Relaxed point defects in Bi4Cu4S9 (Pnma)

Each is one defect in a periodic cell, named by the atoms that it adds and removes. Nearby atoms may have rearranged, and its site needn't be the most stable one. Unless it was free, the lattice is the bulk crystal's, which may come from another functional.

One S vacancy (Bi48Cu48S107, charge +2), relaxed in r2SCAN:
203
Lattice="0 0 -11.6162 0 -11.7712 0 -31.8959 0 0" pbc="T T T"
S -24.327 -8.833 -11.533
S -24.324 -4.911 -11.54
S -24.328 -0.988 -11.533
Cu -22.152 -8.832 -10.851
Cu -22.151 -4.907 -10.851
Cu -22.153 -0.983 -10.852
Cu -16.44 -8.828 -10.684
Cu -16.441 -4.905 -10.684
Cu -16.441 -0.981 -10.685
S -4.613 -8.829 -10.634
S -4.598 -4.903 -10.64
S -4.614 -0.974 -10.636
S -11.046 -10.787 -10.492
S -11.047 -6.862 -10.489
S -11.048 -2.94 -10.489
S -18.68 -8.833 -10.351
Bi -13.089 -8.822 -10.421
S -18.681 -4.909 -10.351
Bi -13.091 -4.898 -10.42
S -18.681 -0.986 -10.351
Bi -13.09 -0.975 -10.42
Cu -27.583 -10.79 -10.297
S -1.008 -8.821 -10.308
Cu -27.584 -6.867 -10.329
S -0.976 -4.904 -10.29
Cu -27.585 -2.944 -10.327
S -1.009 -0.979 -10.312
S -15.293 -10.791 -10.096
Bi -31.023 -6.861 -10.081
S -15.294 -6.867 -10.095
Bi -31.023 -2.943 -10.085
S -15.295 -2.943 -10.095
Bi -31.044 -10.785 -10.049
Bi -7.122 -8.818 -9.879
Bi -7.098 -4.896 -9.875
Bi -7.121 -0.972 -9.878
Cu -25.701 -8.826 -9.795
Cu -25.695 -4.899 -9.8
Cu -25.701 -0.974 -9.795
S -28.828 -4.903 -9.678
S -21.796 -10.792 -9.593
S -28.823 -8.833 -9.648
S -21.796 -6.868 -9.594
S -21.796 -2.944 -9.594
S -28.826 -0.973 -9.648
Bi -3.529 -10.79 -8.912
Bi -3.494 -6.875 -8.922
Bi -3.495 -2.927 -8.922
S -25.845 -10.785 -8.753
S -25.862 -6.862 -8.77
S -25.862 -2.937 -8.77
S -9.891 -10.795 -8.704
S -9.894 -6.871 -8.701
S -9.893 -2.948 -8.701
Bi -19.377 -10.797 -8.532
Bi -19.377 -6.873 -8.533
Bi -19.377 -2.949 -8.533
S -5.9 -10.79 -7.818
S -12.842 -8.83 -7.77
S -5.873 -6.859 -7.82
S -12.843 -4.905 -7.77
S -5.873 -2.95 -7.822
S -12.842 -0.98 -7.77
Cu -9.781 -8.834 -7.632
Cu -9.769 -4.91 -7.633
Cu -9.782 -0.985 -7.632
Bi -22.943 -8.831 -7.531
Bi -22.941 -4.907 -7.531
Bi -22.941 -0.983 -7.531
S -31.286 -10.781 -7.419
Bi -15.068 -10.792 -7.314
S -31.232 -6.877 -7.341
Bi -15.067 -6.868 -7.313
S -31.234 -2.923 -7.339
Bi -15.067 -2.946 -7.314
S -16.917 -8.829 -7.152
S -16.916 -4.906 -7.152
S -16.918 -0.983 -7.152
Cu -11.636 -10.79 -7.133
S -2.747 -8.782 -7.05
Cu -11.636 -6.867 -7.132
Cu -11.636 -2.941 -7.132
S -2.743 -1.014 -7.054
Bi -28.955 -8.802 -6.977
S -26.969 -6.858 -6.951
Bi -29.022 -4.909 -7.003
S -2.693 -4.894 -7.041
S -26.97 -2.952 -6.95
Bi -28.957 -1.014 -6.977
S -26.966 -10.792 -6.94
Cu -0.431 -4.904 -6.759
S -20.498 -8.83 -6.731
Cu -0.497 -8.842 -6.737
S -20.498 -4.906 -6.732
S -20.497 -0.982 -6.731
Cu -0.493 -0.948 -6.742
Cu -6.236 -8.823 -6.567
Cu -6.237 -0.984 -6.567
Cu -6.218 -4.904 -6.54
S -8.405 -8.826 -5.893
S -8.394 -4.902 -5.886
S -8.406 -0.979 -5.893
S -23.489 -10.792 -5.726
S -23.488 -6.869 -5.728
S -23.489 -2.943 -5.728
Cu -25.653 -10.791 -5.055
Cu -25.653 -6.87 -5.057
Cu -25.654 -2.94 -5.058
S -11.398 -10.787 -4.891
Cu -31.384 -6.866 -4.867
S -11.395 -6.861 -4.89
Cu -31.389 -2.943 -4.868
S -11.395 -2.941 -4.891
Bi -2.84 -6.885 -4.79
Bi -2.836 -2.94 -4.788
Cu -31.414 -10.788 -4.744
S -4.928 -8.807 -4.672
S -4.851 -4.906 -4.686
S -4.926 -1.005 -4.675
Bi -2.955 -10.797 -4.606
S -29.142 -6.868 -4.563
S -29.146 -2.95 -4.564
S -29.199 -10.793 -4.528
S -14.974 -10.787 -4.465
Cu -20.257 -8.828 -4.487
S -14.974 -6.864 -4.465
Cu -20.258 -4.905 -4.488
S -14.974 -2.939 -4.465
Cu -20.257 -0.982 -4.487
Bi -16.827 -8.824 -4.297
S -0.65 -8.824 -4.313
Bi -16.826 -4.9 -4.298
S -0.642 -4.904 -4.297
Bi -16.828 -0.977 -4.298
S -0.653 -0.981 -4.314
Bi -8.955 -10.787 -4.09
Bi -8.955 -6.867 -4.09
Bi -8.956 -2.935 -4.091
Cu -22.125 -10.782 -3.979
Cu -22.116 -6.86 -3.985
Cu -22.117 -2.937 -3.985
S -19.046 -10.789 -3.848
S -26.022 -8.829 -3.81
S -19.047 -6.864 -3.847
S -26.01 -4.904 -3.804
S -19.047 -2.943 -3.848
S -26.024 -0.98 -3.808
Bi -12.518 -8.818 -3.086
Bi -12.518 -4.895 -3.084
Bi -12.518 -0.971 -3.086
S -21.999 -8.822 -2.919
S -6.069 -8.819 -2.871
S -21.999 -4.898 -2.918
S -22 -0.974 -2.92
S -6.072 -0.996 -2.877
S -5.906 -4.906 -2.806
Bi -28.382 -8.804 -2.728
Bi -28.39 -4.909 -2.735
Bi -28.388 -1.016 -2.73
S -3.191 -10.793 -1.953
S -10.095 -8.825 -2.028
S -10.096 -4.902 -2.028
S -10.095 -0.979 -2.028
S -2.99 -6.947 -1.894
S -2.995 -2.864 -1.901
Cu -6.202 -10.793 -1.824
Cu -6.229 -6.867 -1.827
Cu -6.232 -2.945 -1.828
Bi -24.831 -10.798 -1.699
Bi -24.808 -6.875 -1.723
Bi -24.81 -2.954 -1.722
S -16.593 -8.827 -1.522
Bi -1.026 -8.718 -1.525
S -16.594 -4.903 -1.522
Bi -0.798 -4.898 -1.517
Bi -1.021 -1.099 -1.528
S -16.593 -0.979 -1.522
S -30.948 -6.923 -1.358
S -30.943 -2.888 -1.356
S -13.207 -10.783 -1.271
Cu -4.38 -8.833 -1.26
S -13.208 -6.859 -1.268
S -13.208 -2.936 -1.268
Cu -4.391 -0.971 -1.265
Bi -18.806 -10.794 -1.195
Bi -18.805 -6.871 -1.194
Cu -4.298 -4.903 -1.232
Bi -18.806 -2.946 -1.195
S -20.847 -8.829 -1.129
S -20.846 -4.906 -1.13
S -20.848 -0.982 -1.13
S -27.3 -6.867 -0.954
S -27.301 -2.946 -0.953
S -27.335 -10.792 -0.93
Cu -15.447 -10.79 -0.934
Cu -15.448 -6.866 -0.933
Cu -15.448 -2.943 -0.933
Cu -9.739 -10.787 -0.767
Cu -9.745 -6.862 -0.768
Cu -9.745 -2.94 -0.768
S -7.567 -10.784 -0.075
S -7.575 -6.856 -0.071
S -7.575 -2.94 -0.069

One S vacancy (Bi48Cu48S107, charge -2), loosely relaxed in r2SCAN:
203
Lattice="0 0 -11.6162 0 -11.7712 0 -31.8959 0 0" pbc="T T T"
S -24.369 -8.819 -11.479
S -24.36 -4.902 -11.469
S -24.371 -0.968 -11.467
Cu -22.183 -8.836 -10.853
Cu -22.184 -0.985 -10.853
Cu -22.177 -4.909 -10.849
S -0.808 -8.917 -10.722
Cu -16.448 -8.83 -10.684
S -4.552 -8.813 -10.729
Cu -16.447 -4.905 -10.685
S -4.57 -4.897 -10.734
Cu -16.447 -0.981 -10.686
S -4.569 -0.99 -10.725
S -11.016 -10.785 -10.525
Bi -13.067 -8.825 -10.463
S -11.033 -6.865 -10.513
Bi -13.068 -4.897 -10.461
S -11.019 -2.942 -10.525
Bi -13.058 -0.975 -10.468
S -18.687 -8.836 -10.351
S -18.686 -4.916 -10.351
S -18.687 -0.988 -10.352
Bi -30.876 -10.777 -10.253
S -0.957 -4.88 -10.268
Cu -27.546 -10.788 -10.201
Cu -27.579 -6.859 -10.203
Bi -30.971 -6.796 -10.243
Cu -27.571 -2.952 -10.204
S -0.948 -0.919 -10.229
S -15.298 -10.794 -10.11
S -15.298 -6.87 -10.109
Bi -31.028 -2.885 -10.143
S -15.298 -2.944 -10.111
Bi -6.991 -8.842 -9.953
Bi -7.011 -4.898 -9.953
Bi -7.011 -0.984 -9.97
Cu -25.71 -8.825 -9.703
Cu -25.713 -4.903 -9.704
Cu -25.717 -0.98 -9.698
S -21.816 -10.795 -9.588
S -28.778 -8.833 -9.595
S -21.818 -6.874 -9.587
S -28.799 -4.91 -9.591
S -21.812 -2.945 -9.589
S -28.744 -1.003 -9.582
Bi -3.412 -10.786 -8.925
Bi -3.435 -6.841 -8.93
Bi -3.425 -2.928 -8.903
S -9.9 -10.799 -8.71
S -9.909 -6.876 -8.703
S -9.901 -2.951 -8.711
S -25.841 -10.786 -8.624
S -25.848 -6.864 -8.635
S -25.841 -2.949 -8.631
Bi -19.417 -10.8 -8.523
Bi -19.418 -6.877 -8.524
Bi -19.415 -2.952 -8.523
S -5.847 -10.78 -7.888
S -5.855 -6.867 -7.889
S -5.868 -2.947 -7.881
S -12.857 -8.831 -7.793
S -12.856 -4.906 -7.791
S -12.849 -0.979 -7.794
Cu -9.761 -8.84 -7.657
Cu -9.772 -4.913 -7.653
Cu -9.787 -0.99 -7.651
Bi -23.005 -8.847 -7.511
Bi -23.008 -4.92 -7.512
Bi -23.004 -1.001 -7.514
S -31.249 -6.846 -7.354
S -31.216 -10.803 -7.302
Bi -15.065 -10.794 -7.336
Bi -15.065 -6.871 -7.335
S -31.258 -2.92 -7.305
Bi -15.064 -2.946 -7.336
S -16.917 -8.831 -7.161
S -2.685 -8.827 -7.191
S -16.917 -4.909 -7.161
S -16.919 -0.984 -7.161
Cu -11.631 -10.787 -7.139
Cu -11.635 -6.868 -7.137
S -2.759 -4.892 -7.106
Cu -11.635 -2.943 -7.141
S -2.755 -0.965 -7.103
Bi -29.124 -8.865 -6.956
Bi -29.084 -4.965 -6.953
S -27.01 -2.971 -6.851
Bi -29.077 -1.018 -6.946
S -27.013 -10.799 -6.84
S -27.011 -6.887 -6.849
S -20.525 -8.835 -6.731
Cu -6.218 -8.827 -6.652
Cu -0.46 -8.837 -6.653
S -20.527 -4.907 -6.732
Cu -6.229 -4.91 -6.653
Cu -0.519 -4.899 -6.745
S -20.524 -0.987 -6.733
Cu -6.236 -0.977 -6.668
Cu -0.523 -0.972 -6.662
S -8.384 -8.822 -5.929
S -8.395 -4.901 -5.931
S -8.399 -0.973 -5.939
S -23.522 -10.808 -5.711
S -23.518 -6.878 -5.719
S -23.519 -2.95 -5.712
Cu -25.688 -10.801 -4.959
Cu -25.684 -6.882 -4.962
Cu -25.685 -2.956 -4.965
Cu -31.457 -10.799 -4.855
S -11.352 -10.787 -4.898
S -11.361 -6.867 -4.898
Cu -31.461 -6.85 -4.906
Cu -31.454 -2.879 -4.851
S -11.354 -2.943 -4.9
S -4.934 -8.785 -4.735
S -4.961 -4.931 -4.73
S -4.999 -0.973 -4.735
Bi -2.92 -10.763 -4.58
Bi -2.978 -2.924 -4.591
S -14.972 -10.788 -4.476
Cu -20.269 -8.832 -4.488
S -29.215 -6.873 -4.469
S -14.974 -6.866 -4.475
Bi -2.845 -6.851 -4.532
Cu -20.266 -4.908 -4.489
S -29.209 -2.941 -4.477
S -14.974 -2.941 -4.476
Cu -20.266 -0.983 -4.489
S -29.237 -10.785 -4.376
Bi -16.822 -8.827 -4.308
S -0.715 -8.821 -4.306
Bi -16.822 -4.903 -4.308
S -0.677 -4.866 -4.285
Bi -16.821 -0.979 -4.309
S -0.743 -0.957 -4.216
Bi -8.86 -10.787 -4.123
Bi -8.866 -6.854 -4.117
Bi -8.858 -2.929 -4.119
Cu -22.142 -10.786 -3.98
Cu -22.137 -6.864 -3.987
Cu -22.137 -2.94 -3.982
S -19.041 -10.793 -3.849
S -19.042 -6.87 -3.85
S -19.042 -2.945 -3.849
S -26.006 -8.85 -3.691
S -26.021 -4.927 -3.704
S -26.065 -1 -3.715
Bi -12.46 -8.823 -3.117
Bi -12.46 -4.899 -3.121
Bi -12.455 -0.975 -3.12
S -6.103 -8.82 -2.967
S -6.164 -4.922 -2.995
S -6.212 -1.003 -3.017
S -21.999 -8.824 -2.93
S -21.998 -4.903 -2.932
S -21.997 -0.978 -2.931
Bi -28.497 -1.049 -2.662
Bi -28.519 -8.852 -2.585
Bi -28.518 -4.947 -2.64
S -3.359 -10.778 -2.011
S -10.067 -8.826 -2.046
S -3.09 -6.844 -1.958
S -10.069 -4.908 -2.045
S -3.352 -2.963 -2.014
S -10.061 -0.979 -2.047
Cu -5.986 -10.799 -1.857
Cu -6.17 -6.869 -1.882
Cu -5.984 -2.96 -1.842
Bi -24.943 -10.761 -1.667
Bi -24.919 -6.859 -1.693
Bi -24.909 -2.94 -1.635
Bi -31.777 -9.555 -1.548
S -16.598 -8.829 -1.528
S -16.597 -4.904 -1.528
Bi -0.881 -4.809 -1.517
S -16.598 -0.981 -1.529
Cu -4.34 -5.003 -1.364
Bi -1.01 -0.696 -1.408
S -13.208 -10.788 -1.285
Cu -4.295 -8.728 -1.34
S -13.209 -6.861 -1.283
S -30.775 -6.478 -1.319
S -13.207 -2.935 -1.286
S -31.006 -2.719 -1.321
Cu -4.367 -0.979 -1.346
Bi -18.826 -10.8 -1.187
Bi -18.825 -6.876 -1.188
Bi -18.824 -2.952 -1.187
S -20.869 -8.835 -1.123
S -20.87 -4.911 -1.123
S -20.871 -0.987 -1.122
Cu -15.447 -10.791 -0.946
Cu -15.449 -6.867 -0.945
Cu -15.447 -2.942 -0.947
S -27.386 -10.791 -0.835
Cu -9.672 -10.783 -0.791
Cu -9.715 -6.866 -0.773
S -27.352 -6.845 -0.838
S -27.35 -2.953 -0.835
Cu -9.68 -2.941 -0.792
S -7.487 -10.789 -0.174
S -7.498 -2.946 -0.169
S -7.542 -6.871 -0.129

One S vacancy (Bi48Cu48S107, charge -4), relaxed in r2SCAN:
203
Lattice="0 0 -11.6162 0 -11.7712 0 -31.8959 0 0" pbc="T T T"
S -24.293 -1.032 -11.551
S -24.301 -8.75 -11.547
S -24.301 -4.895 -11.46
Cu -22.145 -8.83 -10.869
Cu -22.124 -4.905 -10.861
Cu -22.14 -0.981 -10.868
Cu -16.42 -8.827 -10.679
S -4.566 -8.84 -10.71
Cu -16.434 -4.906 -10.682
S -4.589 -4.922 -10.718
Cu -16.418 -0.984 -10.678
S -4.556 -1.003 -10.72
S -0.878 -0.859 -10.614
S -11.008 -10.794 -10.539
Bi -13.054 -8.83 -10.488
S -11.016 -6.868 -10.542
Bi -13.062 -4.904 -10.485
S -11.025 -2.938 -10.532
Bi -13.059 -0.978 -10.484
S -18.661 -8.826 -10.371
S -18.669 -4.911 -10.364
S -18.659 -1.001 -10.374
S -0.979 -4.886 -10.266
Bi -30.838 -10.804 -10.199
S -0.95 -8.842 -10.156
Cu -27.521 -6.816 -10.181
Bi -31.055 -2.891 -10.2
Cu -27.589 -2.929 -10.197
S -15.279 -10.792 -10.118
Bi -31.033 -6.893 -10.059
S -15.272 -6.866 -10.12
S -15.272 -2.951 -10.117
Cu -27.368 -10.778 -9.991
Bi -7.003 -8.852 -9.97
Bi -7.021 -4.936 -9.954
Bi -6.994 -0.986 -9.947
Cu -25.526 -8.789 -9.684
Cu -25.619 -4.867 -9.671
Cu -25.503 -0.928 -9.687
S -21.79 -10.787 -9.617
S -28.701 -8.801 -9.576
S -21.802 -6.864 -9.616
S -28.812 -4.872 -9.576
S -21.802 -2.937 -9.613
S -28.743 -0.905 -9.562
Bi -3.38 -10.818 -8.925
Bi -3.427 -6.885 -8.895
Bi -3.435 -2.963 -8.924
S -9.899 -10.799 -8.722
S -25.442 -10.749 -8.656
S -9.903 -6.876 -8.729
S -9.904 -2.952 -8.721
S -25.866 -2.891 -8.676
S -25.825 -6.832 -8.63
Bi -19.435 -10.786 -8.478
Bi -19.446 -6.897 -8.514
Bi -19.438 -2.933 -8.531
S -5.852 -10.806 -7.913
S -5.899 -6.878 -7.906
S -5.889 -2.95 -7.908
S -12.837 -8.834 -7.808
S -12.835 -4.908 -7.806
S -12.843 -0.984 -7.806
Cu -9.834 -8.834 -7.659
Cu -9.845 -4.915 -7.656
Cu -9.762 -0.992 -7.671
Bi -23.161 -8.969 -7.62
Bi -23.128 -0.946 -7.577
Bi -23.04 -4.959 -7.501
Bi -15.054 -10.797 -7.333
Bi -15.057 -6.87 -7.333
S -31.364 -6.836 -7.286
S -31.338 -2.998 -7.341
Bi -15.058 -2.95 -7.33
S -31.275 -10.799 -7.184
S -16.903 -8.832 -7.173
S -16.906 -4.91 -7.17
S -16.903 -0.985 -7.173
S -2.755 -1 -7.168
Cu -11.63 -10.796 -7.14
S -2.804 -8.847 -7.093
Cu -11.639 -6.868 -7.137
S -2.856 -4.916 -7.096
Cu -11.633 -2.938 -7.138
Bi -29.129 -4.814 -6.967
Bi -29.078 -8.81 -6.912
S -27.024 -2.898 -6.872
Bi -29.131 -0.882 -6.882
S -20.561 -8.861 -6.794
S -27.015 -6.848 -6.85
S -20.527 -4.912 -6.754
S -20.556 -0.96 -6.786
Cu -6.28 -8.844 -6.693
Cu -0.57 -8.794 -6.679
Cu -6.284 -4.91 -6.674
Cu -0.617 -4.898 -6.748
Cu -6.226 -0.981 -6.666
Cu -0.546 -1.072 -6.555
S -27.507 -10.759 -6.237
S -8.433 -8.832 -5.955
S -8.439 -4.906 -5.953
S -8.389 -0.98 -5.941
S -23.634 -10.811 -5.696
S -23.548 -6.915 -5.736
S -23.532 -2.949 -5.743
Cu -31.695 -10.749 -4.951
Cu -25.703 -6.859 -4.975
Cu -25.701 -2.965 -5.027
S -11.351 -10.798 -4.9
S -11.357 -6.873 -4.895
Cu -31.465 -2.952 -4.859
S -11.359 -2.944 -4.898
Cu -25.767 -10.787 -4.775
Cu -31.455 -6.954 -4.841
S -5.045 -8.848 -4.746
S -5.051 -4.883 -4.735
S -4.97 -1.03 -4.738
Bi -2.944 -10.837 -4.57
Cu -20.257 -8.834 -4.568
Bi -3.035 -6.878 -4.604
Cu -20.257 -0.979 -4.563
S -14.956 -10.791 -4.489
S -14.956 -6.866 -4.491
Cu -20.252 -4.907 -4.521
Bi -2.868 -2.951 -4.536
S -14.955 -2.944 -4.488
S -29.227 -6.946 -4.426
S -29.227 -2.896 -4.443
Bi -16.821 -8.829 -4.31
S -0.709 -4.951 -4.281
Bi -16.826 -4.906 -4.306
Bi -16.822 -0.984 -4.308
S -0.874 -8.78 -4.179
S -0.855 -1.06 -4.22
Bi -8.842 -10.781 -4.125
Bi -8.839 -6.865 -4.122
Bi -8.843 -2.945 -4.121
Cu -22.227 -10.785 -3.997
Cu -22.179 -6.863 -3.997
Cu -22.151 -2.939 -4.008
S -19.007 -10.791 -3.87
S -19.013 -6.872 -3.866
S -19.01 -2.941 -3.867
S -26.06 -4.885 -3.754
S -29.857 -10.782 -3.602
S -26.063 -8.775 -3.628
S -25.98 -1.031 -3.649
Bi -12.452 -8.83 -3.139
Bi -12.454 -4.906 -3.141
Bi -12.45 -0.983 -3.135
S -21.951 -8.829 -2.982
S -6.261 -8.832 -3.033
S -21.962 -4.901 -2.964
S -6.264 -4.902 -3.013
S -21.952 -0.974 -2.98
S -6.147 -1.008 -2.982
Bi -28.528 -4.863 -2.678
Bi -28.381 -1.049 -2.455
Bi -28.488 -8.701 -2.45
S -10.059 -8.836 -2.061
S -10.064 -4.907 -2.059
S -10.062 -0.986 -2.056
S -3.373 -10.818 -1.998
S -3.424 -6.839 -2.021
S -3.171 -2.987 -1.954
Cu -5.949 -10.794 -1.85
Cu -6.102 -2.953 -1.868
Cu -5.968 -6.866 -1.846
Bi -24.878 -6.817 -1.701
Bi -24.848 -2.978 -1.694
Bi -24.901 -10.77 -1.649
Bi -31.44 -11.74 -1.483
S -16.567 -8.828 -1.542
S -16.569 -4.907 -1.54
Bi -0.861 -4.933 -1.495
S -16.566 -0.982 -1.542
S -13.189 -10.788 -1.294
Bi -1.032 -9.003 -1.346
Cu -4.338 -8.837 -1.335
S -31.026 -7.064 -1.286
S -13.188 -6.868 -1.3
Cu -4.371 -4.826 -1.347
S -30.766 -3.322 -1.276
S -13.19 -2.943 -1.296
Cu -4.288 -1.076 -1.332
Bi -18.802 -10.796 -1.186
S -20.834 -8.838 -1.16
Bi -18.804 -6.877 -1.171
Bi -18.802 -2.944 -1.166
S -20.83 -0.98 -1.16
S -20.834 -4.909 -1.145
Cu -15.427 -10.79 -0.957
Cu -15.426 -6.867 -0.957
Cu -15.429 -2.944 -0.955
Cu -9.657 -10.793 -0.8
Cu -9.667 -6.869 -0.805
S -27.281 -6.744 -0.79
S -27.273 -3.045 -0.805
Cu -9.691 -2.942 -0.792
S -27.304 -10.795 -0.724
S -7.476 -10.809 -0.183
S -7.493 -6.887 -0.176
S -7.526 -2.952 -0.137

One S vacancy (Bi48Cu48S107, charge +1, atomic moments summing to 0.7 μB), relaxed in r2SCAN:
203
Lattice="0 0 -11.6162 0 -11.7712 0 -31.8959 0 0" pbc="T T T"
S -24.338 -8.83 -11.53
S -24.335 -4.91 -11.535
S -24.339 -0.988 -11.53
Cu -22.164 -8.829 -10.854
Cu -22.163 -4.907 -10.854
Cu -22.165 -0.983 -10.854
Cu -16.444 -8.828 -10.684
S -4.591 -8.817 -10.663
Cu -16.445 -4.904 -10.683
S -4.576 -4.903 -10.66
Cu -16.445 -0.981 -10.684
S -4.593 -0.983 -10.669
S -11.042 -10.787 -10.489
S -11.043 -6.863 -10.487
S -11.043 -2.94 -10.486
S -18.685 -8.833 -10.351
Bi -13.083 -8.823 -10.424
S -18.686 -4.909 -10.351
Bi -13.082 -4.898 -10.423
S -18.686 -0.985 -10.35
Bi -13.082 -0.975 -10.424
Cu -27.584 -10.79 -10.294
S -1.015 -8.84 -10.319
Cu -27.585 -6.867 -10.31
S -0.976 -4.902 -10.293
Cu -27.584 -2.944 -10.309
S -1.015 -0.966 -10.32
Bi -31.067 -10.787 -10.164
S -15.298 -10.791 -10.097
Bi -31.026 -6.862 -10.113
S -15.299 -6.867 -10.096
Bi -31.026 -2.94 -10.115
S -15.298 -2.943 -10.096
Bi -7.067 -8.818 -9.896
Bi -7.054 -4.894 -9.893
Bi -7.067 -0.971 -9.897
Cu -25.707 -8.822 -9.787
Cu -25.699 -4.899 -9.788
Cu -25.706 -0.975 -9.786
S -28.822 -8.828 -9.662
S -28.841 -4.903 -9.678
S -28.822 -0.978 -9.662
S -21.805 -10.791 -9.593
S -21.805 -6.867 -9.593
S -21.806 -2.944 -9.593
Bi -3.491 -10.783 -8.904
Bi -3.47 -6.863 -8.887
Bi -3.474 -2.933 -8.894
S -25.865 -6.859 -8.75
S -25.855 -10.785 -8.743
S -9.895 -10.794 -8.695
S -9.898 -6.871 -8.692
S -25.864 -2.939 -8.75
S -9.897 -2.947 -8.691
Bi -19.392 -10.796 -8.531
Bi -19.391 -6.873 -8.532
Bi -19.391 -2.948 -8.532
S -5.885 -10.79 -7.822
S -12.849 -8.831 -7.77
S -5.869 -6.862 -7.821
S -12.85 -4.905 -7.769
S -5.869 -2.946 -7.824
S -12.849 -0.98 -7.769
Cu -9.772 -8.833 -7.631
Cu -9.765 -4.909 -7.632
Cu -9.772 -0.984 -7.63
Bi -22.961 -8.832 -7.527
Bi -22.962 -4.907 -7.526
Bi -22.962 -0.984 -7.527
S -31.249 -10.784 -7.439
Bi -15.07 -10.792 -7.317
S -31.249 -6.885 -7.336
Bi -15.069 -6.868 -7.316
S -31.249 -2.918 -7.336
Bi -15.069 -2.945 -7.317
S -16.92 -8.829 -7.152
S -16.919 -4.905 -7.153
S -16.921 -0.982 -7.152
Cu -11.632 -10.79 -7.129
S -2.741 -8.824 -7.066
Cu -11.634 -6.868 -7.128
S -2.71 -4.896 -7.061
Cu -11.634 -2.94 -7.128
S -2.741 -0.978 -7.068
Bi -29.005 -8.816 -7.006
Bi -29.05 -4.909 -7.006
Bi -29.006 -1.002 -7.008
S -26.987 -10.791 -6.937
S -26.992 -6.86 -6.943
S -26.992 -2.953 -6.942
Cu -0.454 -4.903 -6.763
Cu -0.49 -8.88 -6.733
S -20.511 -8.83 -6.733
S -20.511 -4.906 -6.733
S -20.51 -0.982 -6.733
Cu -0.491 -0.917 -6.744
Cu -6.225 -8.826 -6.568
Cu -6.217 -4.904 -6.555
Cu -6.225 -0.981 -6.568
S -8.397 -8.824 -5.889
S -8.392 -4.902 -5.886
S -8.397 -0.978 -5.888
S -23.506 -10.792 -5.725
S -23.505 -6.869 -5.728
S -23.505 -2.944 -5.727
Cu -25.675 -10.79 -5.045
Cu -25.674 -6.868 -5.047
Cu -25.674 -2.943 -5.047
S -11.387 -10.787 -4.885
Cu -31.392 -6.869 -4.874
S -11.386 -6.863 -4.885
Cu -31.392 -2.941 -4.876
S -11.386 -2.939 -4.884
Cu -31.415 -10.79 -4.796
S -4.911 -8.814 -4.676
S -4.877 -4.902 -4.679
S -4.91 -0.994 -4.678
Bi -2.91 -10.787 -4.632
S -29.149 -6.865 -4.552
Bi -2.849 -6.869 -4.63
S -29.15 -2.953 -4.551
Bi -2.842 -2.936 -4.644
S -29.197 -10.794 -4.52
S -14.976 -10.787 -4.466
Cu -20.264 -8.829 -4.488
S -14.975 -6.863 -4.467
Cu -20.265 -4.906 -4.488
S -14.976 -2.939 -4.467
Cu -20.263 -0.982 -4.489
Bi -16.826 -8.824 -4.302
S -0.655 -8.827 -4.307
Bi -16.826 -4.9 -4.302
S -0.634 -4.904 -4.296
Bi -16.826 -0.975 -4.302
S -0.656 -0.983 -4.311
Bi -8.937 -10.785 -4.092
Bi -8.936 -6.863 -4.091
Bi -8.936 -2.937 -4.09
Cu -22.134 -10.784 -3.983
Cu -22.13 -6.862 -3.985
Cu -22.13 -2.938 -3.985
S -19.047 -10.788 -3.85
S -26.037 -8.826 -3.798
S -19.048 -6.864 -3.849
S -26.03 -4.905 -3.786
S -19.048 -2.942 -3.85
S -26.039 -0.982 -3.799
Bi -12.505 -8.82 -3.087
Bi -12.505 -4.896 -3.086
Bi -12.505 -0.971 -3.087
S -22.002 -8.824 -2.924
S -6.05 -8.827 -2.873
S -22.002 -4.899 -2.923
S -22.002 -0.975 -2.925
S -6.051 -0.99 -2.877
S -5.975 -4.908 -2.839
Bi -28.418 -8.806 -2.725
Bi -28.423 -4.912 -2.722
Bi -28.422 -1.016 -2.726
S -3.128 -10.789 -1.954
S -10.093 -8.826 -2.025
S -10.093 -4.903 -2.026
S -10.092 -0.981 -2.025
S -3.013 -6.905 -1.914
S -3.008 -2.902 -1.915
Cu -6.184 -10.795 -1.827
Cu -6.196 -6.873 -1.828
Cu -6.198 -2.943 -1.828
Bi -24.866 -10.796 -1.699
Bi -24.84 -6.872 -1.718
Bi -24.842 -2.953 -1.719
Bi -0.845 -8.929 -1.493
S -16.598 -8.828 -1.522
S -16.598 -4.903 -1.522
Bi -0.832 -4.914 -1.519
S -16.598 -0.98 -1.522
Bi -0.866 -0.904 -1.5
S -13.21 -10.783 -1.268
Cu -4.334 -8.832 -1.289
S -30.918 -6.934 -1.344
S -13.211 -6.86 -1.267
Cu -4.294 -4.904 -1.281
S -30.923 -2.882 -1.342
S -13.211 -2.936 -1.267
Cu -4.337 -0.977 -1.296
Bi -18.815 -10.794 -1.195
Bi -18.814 -6.87 -1.195
Bi -18.814 -2.945 -1.195
S -20.855 -8.83 -1.13
S -20.854 -4.906 -1.13
S -20.856 -0.981 -1.13
S -27.351 -10.792 -0.924
Cu -15.451 -10.79 -0.935
S -27.313 -6.869 -0.94
Cu -15.452 -6.867 -0.934
S -27.315 -2.945 -0.939
Cu -15.452 -2.943 -0.934
Cu -9.734 -10.789 -0.764
Cu -9.734 -6.864 -0.763
Cu -9.734 -2.943 -0.763
S -7.562 -10.784 -0.085
S -7.562 -6.856 -0.083
S -7.562 -2.941 -0.082
